Relaxed structures from a DFT study of an interstitial O2 molecule in amorphous In-Ga-Zn oxide (In:Ga:Zn = 1:1:2)

They can include metastable forms and reference structures, such as a clean host or a free molecule. Learned potentials proposed many of the starting structures, and made any amorphous part.

A periodic cell (Ga18In18O92Zn36, net moment 2 μB), relaxed in r2SCAN:
164
Lattice="12.8336 0 0 0 12.8336 0 0 0 12.8336" pbc="T T T"
O 3.064 7.176 0.045
Zn 4.903 7.898 0.043
O 7.848 9.331 0.03
Zn 5.728 12.313 0.048
O 11.492 5.368 0.134
O 8.122 5.922 0.13
Zn 11.828 1.613 0.482
O 7.608 12.659 0.654
Zn 8.133 7.615 1.012
Ga 8.304 1.597 1.091
O 3.658 2.082 1.101
O 12.502 12.682 1.126
O 0.667 7.127 1.193
O 10.145 7.816 1.202
O 10.126 1.298 1.317
O 1.631 10.027 1.325
Zn 3.092 11.199 1.291
Ga 2.151 1.058 1.365
O 0.806 2.356 1.362
Ga 2.243 6.198 1.45
O 9.944 10.637 1.368
Zn 7.939 10.784 1.384
O 5.593 4.59 1.473
O 4.899 11.492 1.565
O 9.788 3.911 1.867
In 11.646 6.507 1.942
O 5.417 7.768 1.858
Zn 4.151 3.521 2.247
In 10.8 12.352 2.238
O 9.464 4.886 2.503
O 2.574 4.766 2.638
Zn 10.379 9.163 2.589
O 7.858 2.093 2.798
Zn 0.775 3.613 2.809
In 6.302 5.996 2.793
Zn 1.106 8.78 2.821
O 2.507 0.016 2.879
O 7.921 7.243 2.891
O 2.617 7.462 3.007
O 7.096 10.513 3.097
O 12.25 5.017 3.244
O 12.038 8.415 3.203
Ga 4.342 8.135 3.274
Ga 5.372 11.097 3.298
Zn 1.043 11.853 3.568
O 9.244 12.395 3.63
Zn 6.557 2.899 3.905
O 12.123 12.467 3.874
O 4.66 2.734 4.017
O 4.188 9.818 3.95
Zn 3.748 0.862 4.194
O 4.876 6.638 4.329
O 9.424 9.389 4.294
Ga 8.421 10.927 4.306
In 9.09 1.48 4.438
O 7.041 4.819 4.447
O 1.103 10.106 4.38
In 2.936 5.779 4.509
Ga 8.457 7.816 4.531
O 5.269 12.449 4.537
O 0.735 3.275 4.729
Zn 11.997 9.496 4.826
O 9.774 6.545 4.939
Ga 12.609 4.816 5.07
Ga 8.812 5.001 5.199
O 9.342 3.308 5.338
O 1.095 6.144 5.333
Zn 2.765 9.967 5.382
O 7.209 1.544 5.554
O 7.086 7.819 5.725
Ga 11.737 12.587 5.66
O 3.081 1.423 5.907
Ga 6.469 12.749 5.924
O 10.333 0.851 6.023
O 7.746 11.379 5.954
Zn 1.277 2.111 6.146
O 11.168 10.856 6.064
O 3.779 4.962 6.237
In 4.403 2.914 6.252
In 6.104 5.878 6.266
O 12.17 8.218 6.328
O 2.771 8.198 6.367
O 0.424 0.345 6.518
O 11.668 4.977 6.628
Zn 10.791 6.762 6.611
Ga 1.031 7.498 6.559
O 2.906 11.443 6.659
Zn 7.899 2.944 6.832
O 8.15 5.338 6.914
Zn 7.069 9.266 7.002
O 6.12 3.734 7.08
Zn 9.431 11.294 7.145
O 5.192 9.682 7.314
Zn 11.918 9.81 7.534
Ga 1.458 12.134 7.643
O 5.698 12.613 7.592
O 1.401 3.369 7.741
Ga 4.143 8.197 7.674
O 8.777 9.597 7.738
Ga 4.389 11.302 7.674
Zn 10.425 1.536 7.847
Zn 2.851 4.686 7.941
O 5.343 6.846 7.988
Zn 12.506 4.103 8.169
O 0.715 10.581 8.184
O 0.776 6.942 8.272
O 9.003 2.842 8.427
O 3.954 2.968 8.425
O 10.243 12.44 8.435
O 10.094 6.771 8.459
In 8.971 5.002 8.803
O 11.796 2.336 8.956
Zn 2.301 2.286 9.128
O 1.719 0.373 9.177
In 5.728 3.548 9.241
O 3.268 8.467 9.285
O 11.496 9.152 9.296
In 9.312 8.699 9.479
O 4.078 11.555 9.489
O 2.955 5.582 9.642
Ga 2.033 7.157 9.571
O 6.738 1.781 9.724
In 11.844 7.072 9.675
O 7.099 5.008 9.838
Zn 6.202 6.808 9.824
In 5.81 12.8 9.778
Zn 12.832 1.056 10.019
O 12.382 5.046 9.991
O 7.265 8.447 10.028
Zn 0.222 10.241 10.02
Ga 10.529 12.072 10.174
Zn 3.618 9.951 10.532
In 8.562 2.353 10.569
Zn 11.395 3.472 10.61
O 9.634 4.23 10.727
O 12.307 12.09 10.702
Zn 2.831 0.062 10.89
O 9.604 10.624 10.943
O 0.815 7.298 10.963
O 6.814 11.446 11.033
O 9.607 0.622 11.068
O 2.483 2.13 11.065
O 10.178 7.538 11.102
O 1.809 10.213 11.228
Ga 6.74 9.599 11.35
O 5 3.772 11.354
O 4.732 0.416 11.555
O 12.463 2.258 11.643
In 3.636 5.407 11.586
O 5.457 6.451 11.631
O 4.97 9.504 11.832
Zn 8.466 12.095 11.809
Zn 0.214 5.575 11.9
Zn 4.218 2.198 12.096
Zn 9.818 5.767 12.086
Zn 1.317 3.009 12.323
O 12.302 9.606 12.306
In 6.663 4.635 12.409
In 10.291 9.234 12.441
O 7.741 2.695 12.535
In 1.332 8.559 12.579
In 0.448 11.415 12.605
O 1.904 4.831 12.661
O 2.237 12.583 12.832

A periodic cell (Ga18In18O92Zn36, net moment 2 μB), relaxed in HSE06:
164
Lattice="12.8336 0 0 0 12.8336 0 0 0 12.8336" pbc="T T T"
O 3.056 7.175 0.029
Zn 4.896 7.89 0.037
O 7.85 9.326 0.031
O 2.226 12.591 0.003
O 11.495 5.385 0.132
O 8.12 5.91 0.105
Zn 5.725 12.338 0.078
Zn 11.839 1.597 0.474
O 7.607 12.654 0.649
Zn 8.152 7.593 1.002
Ga 8.305 1.589 1.094
O 3.657 2.094 1.094
O 12.49 12.666 1.122
O 0.675 7.131 1.172
O 10.156 7.82 1.198
O 10.122 1.275 1.286
O 1.637 10.023 1.307
Zn 3.082 11.218 1.288
Ga 2.159 1.067 1.366
O 0.813 2.354 1.357
Ga 2.25 6.215 1.443
O 9.947 10.637 1.375
Zn 7.942 10.773 1.385
O 5.625 4.584 1.512
O 4.889 11.499 1.579
In 11.666 6.525 1.921
O 5.397 7.758 1.859
O 9.901 3.853 2
Zn 4.156 3.523 2.249
In 10.79 12.356 2.232
O 9.441 4.835 2.49
O 2.583 4.785 2.63
Zn 10.376 9.159 2.593
O 7.867 2.074 2.803
Zn 0.768 3.626 2.795
In 6.288 6.016 2.815
Zn 1.111 8.804 2.813
O 2.502 0.037 2.884
O 7.911 7.242 2.886
O 2.61 7.469 3
O 7.093 10.532 3.098
O 12.261 5.052 3.233
O 12.047 8.432 3.192
Ga 4.33 8.141 3.27
Ga 5.371 11.099 3.305
Zn 1.034 11.883 3.579
O 9.252 12.397 3.637
Zn 6.575 2.917 3.897
O 12.102 12.453 3.868
O 4.678 2.737 4.016
O 4.193 9.816 3.952
Zn 3.767 0.869 4.2
O 4.86 6.651 4.326
O 9.403 9.385 4.284
Ga 8.421 10.931 4.303
O 1.118 10.126 4.374
In 9.073 1.465 4.457
O 7.028 4.84 4.46
In 2.94 5.786 4.498
Ga 8.447 7.812 4.525
O 5.269 12.438 4.554
O 0.713 3.272 4.71
Zn 12.029 9.499 4.828
O 9.752 6.544 4.952
Ga 12.62 4.824 5.055
Ga 8.796 5.004 5.211
O 9.304 3.306 5.321
O 1.114 6.137 5.335
Zn 2.77 9.974 5.391
O 7.208 1.526 5.566
O 7.084 7.805 5.724
Ga 11.727 12.585 5.656
O 3.092 1.452 5.902
Ga 6.468 12.737 5.939
O 10.346 0.869 6.018
O 7.754 11.38 5.951
Zn 1.277 2.117 6.129
O 11.17 10.854 6.066
In 4.401 2.938 6.241
O 3.775 4.967 6.221
In 6.111 5.877 6.285
O 12.184 8.213 6.322
O 2.763 8.207 6.382
O 0.433 0.333 6.484
O 11.681 4.98 6.61
Zn 10.792 6.754 6.613
Ga 1.036 7.486 6.561
O 2.909 11.443 6.682
Zn 7.888 2.942 6.831
O 8.145 5.33 6.925
Zn 7.061 9.241 7.012
O 6.111 3.735 7.076
Zn 9.428 11.273 7.154
O 5.186 9.683 7.335
Zn 11.932 9.8 7.53
Ga 1.45 12.141 7.637
O 5.708 12.595 7.61
O 1.407 3.37 7.734
Ga 4.137 8.199 7.68
Ga 4.389 11.302 7.695
O 8.761 9.588 7.762
Zn 10.408 1.528 7.858
Zn 2.853 4.689 7.938
O 5.341 6.854 7.983
Zn 12.514 4.104 8.161
O 0.702 10.602 8.194
O 0.772 6.944 8.272
O 8.982 2.836 8.434
O 3.965 2.993 8.421
O 10.239 12.429 8.437
O 10.091 6.75 8.469
In 8.962 4.989 8.806
O 11.794 2.339 8.945
Zn 2.322 2.276 9.107
O 1.709 0.382 9.166
In 5.734 3.539 9.242
O 3.258 8.465 9.285
O 11.492 9.139 9.289
In 9.316 8.687 9.484
O 4.078 11.566 9.505
O 2.951 5.595 9.64
Ga 2.022 7.161 9.571
O 6.723 1.778 9.741
In 11.838 7.071 9.674
O 7.091 5 9.81
Zn 6.211 6.8 9.836
In 5.818 12.789 9.791
Zn 12.824 1.059 10.019
O 12.375 5.058 9.988
O 7.282 8.433 10.043
Zn 0.21 10.25 10.024
Ga 10.52 12.073 10.175
Zn 3.617 9.946 10.533
In 8.544 2.355 10.577
Zn 11.399 3.475 10.592
O 9.627 4.212 10.716
O 12.294 12.096 10.711
Zn 2.834 0.068 10.889
O 9.58 0.623 11.042
O 0.805 7.313 10.956
O 9.616 10.622 10.955
O 6.827 11.434 11.007
O 2.49 2.123 11.053
O 10.184 7.549 11.101
O 1.805 10.216 11.233
Ga 6.751 9.596 11.349
O 5.007 3.779 11.363
O 4.744 0.412 11.561
O 12.462 2.265 11.639
In 3.635 5.404 11.57
O 5.452 6.43 11.64
O 4.983 9.49 11.818
Zn 8.461 12.09 11.803
Zn 0.219 5.59 11.9
Zn 4.218 2.196 12.085
Zn 9.822 5.757 12.075
Zn 1.324 3.004 12.313
O 12.302 9.615 12.309
In 6.651 4.625 12.446
In 10.3 9.237 12.442
O 7.738 2.694 12.545
O 1.911 4.83 12.639
In 1.327 8.566 12.57
In 0.447 11.414 12.607

A periodic cell (Ga18In18O92Zn36, charge -1, net moment 1 μB), relaxed in r2SCAN:
164
Lattice="12.8336 0 0 0 12.8336 0 0 0 12.8336" pbc="T T T"
O 3.031 7.197 0.046
O 2.294 12.497 0.001
Zn 4.874 7.925 0.09
O 7.75 9.374 0.073
O 11.416 5.328 0.168
O 8.084 5.953 0.188
Zn 5.48 0.107 0.53
Zn 11.921 1.642 0.61
O 7.461 12.784 0.69
Ga 8.304 1.694 1.102
O 4.032 1.789 1.109
O 0.612 7.028 1.124
Zn 8.074 7.661 1.051
O 10.091 1.285 1.185
O 10.097 7.833 1.243
Zn 3.174 11.004 1.152
O 12.533 12.674 1.223
O 1.103 2.339 1.263
O 1.657 9.964 1.336
Ga 2.34 0.98 1.352
Ga 2.226 6.173 1.439
O 9.85 10.682 1.402
Zn 7.83 10.868 1.384
O 5.581 4.574 1.463
O 4.853 11.53 1.671
O 5.365 7.743 1.91
In 11.597 6.499 1.958
Zn 4.21 3.419 2.207
In 10.737 12.41 2.239
O 2.637 4.687 2.522
Zn 10.373 9.211 2.603
O 7.925 2.258 2.806
Zn 0.764 3.51 2.809
In 6.271 5.96 2.815
O 7.908 7.184 2.911
Zn 1.101 8.751 2.873
O 2.458 0.08 2.966
O 12.054 2.065 3.046
O 2.546 7.387 2.985
O 7.065 10.55 3.127
O 12.283 5.025 3.233
O 12.023 8.429 3.202
Ga 4.254 8.036 3.331
Ga 5.321 11.037 3.382
Zn 0.981 11.857 3.481
O 9.172 12.485 3.635
O 11.989 12.085 3.909
O 11.25 2.434 4.024
O 4.646 2.706 4.038
Zn 6.56 2.877 3.969
O 4.164 9.732 4
Zn 3.708 0.832 4.279
O 4.77 6.518 4.335
O 9.381 9.413 4.292
Ga 8.415 10.981 4.313
In 9.19 1.611 4.431
O 1.116 10.11 4.368
O 6.988 4.825 4.504
In 2.835 5.508 4.489
Ga 8.406 7.841 4.536
O 5.202 12.393 4.617
O 1.167 3.602 4.769
Zn 11.99 9.594 4.813
Ga 12.658 4.898 5.049
O 9.707 6.555 4.984
Ga 8.71 5.047 5.341
O 1.094 6.28 5.286
Zn 2.744 10.003 5.403
O 7.178 1.523 5.537
O 9.205 3.355 5.556
O 6.978 7.896 5.671
Ga 11.659 12.566 5.661
O 3.067 1.423 5.989
O 7.71 11.356 5.98
Ga 6.449 12.738 5.95
O 10.241 0.788 6.104
Zn 1.28 2.193 6.112
O 11.092 10.856 6.141
In 4.412 2.895 6.296
O 3.767 4.936 6.276
In 5.995 5.926 6.264
O 12.143 8.26 6.309
O 0.389 0.41 6.399
O 2.743 8.294 6.449
O 11.701 4.993 6.6
Zn 10.797 6.782 6.612
Ga 1.019 7.571 6.56
O 2.871 11.486 6.674
Zn 7.826 2.824 6.905
O 8.023 5.534 7.002
Zn 7.044 9.316 6.983
O 6.115 3.726 7.125
Zn 9.388 11.324 7.207
O 5.17 9.745 7.402
Zn 11.846 9.788 7.562
Ga 1.388 12.199 7.58
O 5.659 12.66 7.623
Ga 4.112 8.261 7.731
Ga 4.339 11.364 7.713
O 1.352 3.374 7.762
O 8.743 9.603 7.775
Zn 10.384 1.528 7.899
Zn 2.807 4.682 7.958
O 5.286 6.882 8.013
O 0.635 10.655 8.141
Zn 12.459 4.118 8.193
O 0.725 6.986 8.266
O 8.957 2.858 8.476
O 3.918 2.981 8.457
O 10.093 6.772 8.467
O 10.204 12.448 8.523
In 8.911 5.031 8.816
O 11.745 2.357 8.999
O 1.625 0.385 9.149
Zn 2.268 2.247 9.099
In 5.696 3.569 9.263
O 3.224 8.497 9.342
O 11.483 9.174 9.347
In 9.273 8.739 9.532
O 3.996 11.616 9.537
O 2.917 5.622 9.624
Ga 1.975 7.185 9.569
In 11.802 7.081 9.705
O 6.691 1.807 9.758
Zn 6.172 6.823 9.829
In 5.81 12.794 9.827
O 7.059 5.018 9.899
O 12.354 5.055 10.014
Zn 0.199 10.323 9.982
Zn 12.769 1.062 10.053
O 7.247 8.415 10.096
Ga 10.451 12.083 10.268
In 8.524 2.384 10.597
Zn 3.564 9.978 10.573
Zn 11.362 3.501 10.672
O 9.598 4.265 10.741
O 6.939 11.346 10.724
O 12.251 12.107 10.768
Zn 2.845 0.02 10.872
O 2.482 2.058 11.049
O 0.766 7.306 10.97
O 9.57 10.619 11.014
O 9.486 0.618 11.115
O 10.146 7.557 11.137
O 1.728 10.221 11.234
O 4.944 3.833 11.352
Ga 6.682 9.628 11.355
O 4.769 0.413 11.602
In 3.602 5.481 11.566
O 12.429 2.267 11.693
O 5.43 6.497 11.651
Zn 8.274 12.14 11.831
O 4.913 9.542 11.874
Zn 4.214 2.225 11.999
Zn 0.159 5.602 11.969
Zn 9.761 5.785 12.121
Zn 1.322 3.015 12.249
In 6.634 4.686 12.402
O 7.687 2.756 12.541
In 10.24 9.26 12.494
O 12.253 9.621 12.467
O 1.885 4.832 12.592
In 1.258 8.545 12.597
In 0.421 11.426 12.644

A periodic cell (Ga18In18O92Zn36, charge -1, net moment 1 μB), relaxed in HSE06:
164
Lattice="12.8336 0 0 0 12.8336 0 0 0 12.8336" pbc="T T T"
O 3.022 7.193 0.034
O 2.284 12.504 0.011
Zn 4.866 7.913 0.081
O 7.756 9.369 0.074
O 11.422 5.342 0.166
O 8.082 5.944 0.159
Zn 5.481 0.096 0.533
Zn 11.902 1.626 0.589
O 7.459 12.773 0.685
Zn 8.095 7.638 1.041
Ga 8.298 1.682 1.104
O 4.032 1.798 1.11
O 0.618 7.034 1.113
Zn 3.162 11.017 1.137
O 10.072 1.246 1.156
O 10.11 7.833 1.237
O 12.51 12.664 1.202
O 1.112 2.336 1.27
O 1.655 9.959 1.319
Ga 2.348 0.987 1.36
Ga 2.23 6.189 1.438
O 9.856 10.676 1.405
Zn 7.834 10.856 1.388
O 5.605 4.575 1.494
O 4.835 11.536 1.685
In 11.611 6.507 1.941
O 5.347 7.735 1.91
Zn 4.216 3.424 2.217
In 10.733 12.404 2.235
O 2.65 4.712 2.527
Zn 10.365 9.203 2.607
O 7.927 2.233 2.81
Zn 0.752 3.52 2.802
In 6.256 5.977 2.834
O 7.893 7.187 2.907
Zn 1.102 8.774 2.864
O 2.459 0.103 2.977
O 11.988 2.135 2.99
O 2.542 7.401 2.981
O 7.058 10.569 3.131
O 12.297 5.064 3.23
O 12.027 8.443 3.196
Ga 4.248 8.046 3.327
Ga 5.316 11.044 3.388
Zn 0.985 11.882 3.51
O 9.187 12.477 3.644
O 11.19 2.484 3.948
O 11.993 12.135 3.901
O 4.664 2.711 4.044
Zn 6.58 2.883 3.982
O 4.168 9.734 4.004
Zn 3.728 0.843 4.286
O 4.763 6.537 4.337
O 9.359 9.408 4.283
Ga 8.411 10.982 4.311
In 9.186 1.596 4.437
O 1.125 10.126 4.37
O 6.976 4.844 4.511
In 2.848 5.532 4.482
Ga 8.398 7.835 4.532
O 5.206 12.387 4.633
O 1.138 3.582 4.758
Zn 12.015 9.579 4.821
Ga 12.668 4.901 5.039
O 9.691 6.553 4.992
Ga 8.7 5.047 5.338
O 1.116 6.265 5.299
Zn 2.747 10.005 5.416
O 7.185 1.504 5.543
O 9.174 3.351 5.532
O 6.984 7.879 5.679
Ga 11.663 12.567 5.661
O 3.083 1.443 5.994
O 7.718 11.353 5.978
Ga 6.454 12.728 5.963
O 10.264 0.808 6.095
Zn 1.287 2.19 6.114
O 11.106 10.854 6.133
In 4.406 2.92 6.291
O 3.762 4.942 6.263
In 6.007 5.925 6.279
O 12.157 8.25 6.312
O 0.4 0.394 6.397
O 2.737 8.296 6.462
O 11.712 4.993 6.586
Zn 10.795 6.769 6.616
Ga 1.025 7.555 6.568
O 2.874 11.482 6.7
Zn 7.819 2.829 6.898
O 8.024 5.512 7.005
Zn 7.041 9.3 6.991
O 6.105 3.723 7.122
Zn 9.394 11.299 7.207
O 5.165 9.74 7.413
Zn 11.869 9.784 7.558
Ga 1.389 12.199 7.592
O 5.674 12.64 7.638
Ga 4.109 8.258 7.736
Ga 4.345 11.359 7.728
O 1.361 3.376 7.764
O 8.735 9.592 7.794
Zn 10.372 1.519 7.907
Zn 2.812 4.688 7.961
O 5.285 6.884 8.008
Zn 12.468 4.119 8.186
O 0.631 10.666 8.163
O 0.726 6.985 8.272
O 8.94 2.851 8.481
O 3.928 3.008 8.46
O 10.089 6.749 8.477
O 10.204 12.434 8.518
In 8.903 5.016 8.817
O 11.746 2.357 8.989
Zn 2.29 2.245 9.093
O 1.624 0.395 9.151
In 5.705 3.559 9.264
O 3.218 8.492 9.339
O 11.476 9.16 9.337
In 9.276 8.728 9.537
O 4.004 11.618 9.546
O 2.915 5.635 9.631
Ga 1.968 7.189 9.575
In 11.794 7.079 9.703
O 6.679 1.801 9.773
Zn 6.181 6.816 9.841
In 5.816 12.784 9.838
O 7.054 5.011 9.875
O 12.348 5.066 10.011
Zn 0.183 10.321 9.998
Zn 12.764 1.063 10.055
O 7.259 8.408 10.105
Ga 10.445 12.081 10.262
In 8.507 2.384 10.601
Zn 3.566 9.971 10.571
Zn 11.365 3.5 10.65
O 9.592 4.245 10.73
O 6.941 11.343 10.728
O 12.241 12.109 10.773
Zn 2.849 0.03 10.879
O 2.491 2.061 11.05
O 0.755 7.319 10.966
O 9.579 10.618 11.021
O 9.471 0.621 11.083
O 10.152 7.567 11.136
O 1.73 10.221 11.244
O 4.954 3.834 11.362
Ga 6.694 9.625 11.357
O 4.775 0.409 11.603
In 3.601 5.47 11.559
O 12.428 2.275 11.691
O 5.423 6.474 11.658
Zn 8.282 12.14 11.828
O 4.927 9.528 11.863
Zn 4.221 2.221 11.999
Zn 0.169 5.609 11.964
Zn 9.767 5.772 12.11
Zn 1.325 3.004 12.258
In 6.624 4.675 12.434
O 7.685 2.754 12.547
In 10.25 9.261 12.493
O 12.254 9.629 12.45
O 1.892 4.829 12.583
In 1.25 8.548 12.59
In 0.42 11.425 12.645

A periodic cell (Ga18In18O92Zn36, charge -2), relaxed in r2SCAN:
164
Lattice="12.8336 0 0 0 12.8336 0 0 0 12.8336" pbc="T T T"
O 3.043 7.251 0.049
O 2.274 12.56 0.045
Zn 4.896 7.966 0.054
O 7.793 9.41 0.081
O 11.454 5.414 0.167
O 8.084 5.988 0.171
Zn 5.351 0.131 0.523
Zn 11.541 1.665 0.463
O 9.789 0.793 0.724
O 7.284 12.779 0.698
Ga 8.205 1.644 1.065
O 4.055 1.781 1.122
Zn 8.085 7.694 1.052
O 12.491 0.001 1.175
O 0.664 7.114 1.216
O 10.109 7.87 1.246
Zn 3.09 11.085 1.27
Ga 2.32 1.026 1.422
Ga 2.264 6.196 1.446
O 1.571 10.044 1.391
O 9.864 10.697 1.426
Zn 7.843 10.932 1.378
O 1.258 2.477 1.455
O 5.636 4.539 1.468
O 4.816 11.518 1.682
O 5.411 7.751 1.869
In 11.609 6.556 1.977
O 11.237 2.699 2.135
Zn 4.188 3.435 2.219
In 10.752 12.463 2.272
O 2.832 4.835 2.571
Zn 10.375 9.248 2.624
O 7.968 2.277 2.754
Zn 0.151 3.307 2.835
In 6.304 5.954 2.791
O 7.925 7.199 2.912
Zn 1.104 8.751 2.893
O 2.489 0.024 2.985
O 2.62 7.479 3.034
O 7.07 10.551 3.119
O 11.116 1.643 3.182
O 12.024 8.469 3.219
O 12.201 5.144 3.327
Ga 4.355 8.118 3.307
Ga 5.35 11.1 3.385
Zn 1.041 11.791 3.552
O 9.167 12.482 3.666
Zn 6.606 2.858 3.941
O 12.022 11.867 3.922
O 4.694 2.695 4.036
O 4.238 9.777 4.041
Zn 3.726 0.847 4.288
In 9.312 1.666 4.35
O 4.891 6.625 4.346
O 9.384 9.433 4.314
Ga 8.41 10.991 4.314
O 1.196 10.056 4.435
O 7.031 4.825 4.48
In 2.948 5.722 4.462
Ga 8.42 7.865 4.534
O 5.254 12.453 4.624
O 0.655 3.303 4.735
Zn 12.014 9.66 4.801
O 9.737 6.606 4.984
Ga 12.622 4.888 5.106
Ga 8.766 5.075 5.278
O 1.167 6.142 5.4
O 7.27 1.557 5.514
O 9.319 3.4 5.471
Zn 2.82 9.981 5.451
Ga 11.704 12.535 5.645
O 7.024 7.903 5.703
O 10.403 0.904 6.022
O 3.047 1.481 5.964
O 7.722 11.363 5.994
Ga 6.513 12.792 5.955
Zn 1.221 2.142 6.132
O 3.79 4.978 6.236
O 11.116 10.85 6.186
In 4.413 2.936 6.266
In 6.053 5.942 6.261
O 12.196 8.276 6.287
O 0.443 0.313 6.414
O 2.788 8.238 6.454
Zn 10.798 6.853 6.625
Ga 1.043 7.548 6.563
O 11.682 5.07 6.668
O 2.925 11.489 6.697
Zn 7.889 2.9 6.841
O 8.074 5.498 6.961
Zn 7.061 9.339 6.988
O 6.131 3.742 7.095
Zn 9.414 11.296 7.195
O 5.19 9.739 7.393
Zn 11.948 9.798 7.57
Ga 1.445 12.172 7.637
O 5.716 12.683 7.625
O 1.362 3.404 7.741
Ga 4.408 11.379 7.72
Ga 4.147 8.251 7.755
O 8.748 9.611 7.793
Zn 10.437 1.553 7.859
Zn 2.81 4.728 7.92
O 5.329 6.877 8.027
Zn 12.479 4.155 8.198
O 0.723 10.626 8.228
O 0.728 7.045 8.292
O 9.006 2.904 8.425
O 3.91 3.036 8.44
O 10.304 12.45 8.422
O 10.091 6.83 8.482
In 8.946 5.07 8.796
O 11.783 2.385 8.995
Zn 2.264 2.32 9.135
O 1.671 0.421 9.176
In 5.691 3.618 9.236
O 11.497 9.202 9.343
O 3.261 8.515 9.36
O 4.058 11.623 9.531
O 2.904 5.649 9.614
Ga 1.985 7.231 9.587
In 9.294 8.785 9.559
O 6.681 1.86 9.718
In 11.809 7.12 9.723
O 7.082 5.043 9.874
Zn 6.215 6.865 9.855
In 5.846 12.828 9.858
O 12.375 5.096 10.022
Zn 12.793 1.106 10.085
O 7.264 8.476 10.113
Zn 0.189 10.33 10.065
Ga 10.46 12.102 10.184
In 8.507 2.456 10.541
Zn 11.37 3.535 10.644
Zn 3.586 10.021 10.585
O 9.615 4.314 10.729
O 7.018 11.458 10.816
O 12.249 12.155 10.758
Zn 2.821 0.07 10.896
O 9.452 0.669 10.866
O 0.782 7.352 10.996
O 9.606 10.662 10.998
O 2.396 2.147 11.095
O 10.167 7.603 11.157
O 4.934 3.858 11.338
O 1.77 10.274 11.282
Ga 6.737 9.723 11.369
O 4.703 0.474 11.561
In 3.593 5.504 11.559
O 5.432 6.505 11.646
O 12.396 2.314 11.719
O 4.965 9.575 11.849
Zn 8.397 12.303 11.936
Zn 4.15 2.281 12.012
Zn 0.187 5.62 11.951
Zn 9.78 5.832 12.136
Zn 1.256 3.021 12.423
In 6.639 4.693 12.403
O 12.267 9.684 12.394
O 7.675 2.77 12.499
In 10.243 9.323 12.516
O 1.893 4.878 12.635
In 1.27 8.604 12.628
In 0.388 11.513 12.681
